Relaxed structures: ZrS3 on In2Se3-tet

In the stack, the two sheets are strained by up to about 3% to share a cell.

The stack (In22S48Se33Zr16), relaxed in r2SCAN+rVV10:
119
Lattice="10.492 0 0 0.3875 14.5361 0 0 0 30.0953" pbc="T T F"
Se 6.721 1.317 6.983
Se 2.942 2.64 6.982
Se 9.655 3.96 6.983
Se 5.874 5.282 6.981
Se 2.095 6.604 6.984
Se 8.806 7.926 6.984
Se 5.027 9.245 6.983
Se 1.247 10.568 6.981
Se 7.957 11.889 6.982
Se 4.181 13.209 6.983
Se 0.399 14.532 6.981
In 4.463 0.886 8.311
In 0.685 2.205 8.311
In 7.396 3.529 8.307
In 3.617 4.849 8.31
In 10.329 6.172 8.31
In 6.548 7.491 8.31
In 2.769 8.814 8.313
In 9.48 10.138 8.309
In 5.7 11.454 8.312
In 1.922 12.777 8.308
In 8.633 14.099 8.306
Se 2.23 0.442 9.995
Se 8.94 1.766 10.001
Se 5.164 3.085 9.998
Se 1.381 4.406 9.998
Se 8.093 5.729 10.002
Se 4.315 7.047 9.999
Se 0.533 8.374 9.997
Se 7.245 9.693 10.004
Se 3.467 11.012 9.997
Se 10.176 12.338 10
Se 6.399 13.658 10.002
In 2.26 0.431 12.504
In 8.963 1.763 12.512
In 5.193 3.077 12.508
In 1.403 4.393 12.507
In 8.119 5.724 12.513
In 4.343 7.04 12.508
In 0.548 8.364 12.506
In 7.273 9.683 12.515
In 3.494 11.006 12.506
In 10.196 12.334 12.509
In 6.425 13.648 12.512
Se 2.069 6.614 13.745
Se 1.224 10.582 13.749
Se 10.483 0.015 13.755
Se 6.698 1.323 13.775
Se 2.926 2.645 13.754
Se 9.629 3.976 13.772
Se 5.853 5.285 13.77
Se 8.783 7.937 13.78
Se 5.001 9.247 13.765
Se 7.935 11.898 13.778
Se 4.155 13.213 13.766
S 0.08 2.903 17.192
S 2.143 2.882 17.22
S 5.326 2.916 17.175
S 7.391 2.881 17.186
S 0.185 6.548 17.171
S 2.248 6.506 17.235
S 7.48 6.503 17.183
S 5.417 6.562 17.197
S 2.336 10.139 17.192
S 7.579 10.135 17.181
S 0.271 10.182 17.201
S 5.515 10.2 17.213
S 2.423 13.783 17.176
S 5.62 13.822 17.191
S 7.684 13.782 17.185
S 10.851 13.804 17.227
Zr 1.064 1.075 18.774
Zr 6.312 1.081 18.763
Zr 1.15 4.712 18.776
Zr 6.404 4.714 18.764
Zr 1.253 8.345 18.773
Zr 6.506 8.347 18.768
Zr 1.361 11.976 18.772
Zr 6.608 11.982 18.768
S 3.689 1.078 19.637
S 8.933 1.079 19.638
S 3.785 4.712 19.639
S 9.028 4.713 19.637
S 3.882 8.347 19.639
S 9.127 8.346 19.637
S 3.98 11.981 19.637
S 9.226 11.979 19.638
S 1.114 2.894 20.635
S 6.362 2.896 20.627
S 1.209 6.529 20.636
S 6.46 6.529 20.629
S 1.309 10.163 20.634
S 6.557 10.164 20.63
S 1.408 13.796 20.634
S 6.653 13.799 20.628
Zr 3.74 2.894 21.505
Zr 8.986 2.895 21.506
Zr 3.837 6.529 21.506
Zr 9.083 6.529 21.506
Zr 3.934 10.163 21.506
Zr 9.179 10.163 21.506
Zr 4.03 13.797 21.506
Zr 9.276 13.797 21.506
S 2.664 1.099 23.08
S 4.727 1.059 23.074
S 7.91 1.099 23.08
S 9.973 1.058 23.074
S 2.761 4.733 23.08
S 4.824 4.692 23.074
S 8.007 4.733 23.08
S 10.07 4.692 23.075
S 4.921 8.326 23.074
S 10.167 8.326 23.075
S 2.858 8.367 23.08
S 8.103 8.367 23.08
S 2.955 12.001 23.08
S 5.018 11.961 23.074
S 8.2 12.001 23.08
S 10.264 11.961 23.074
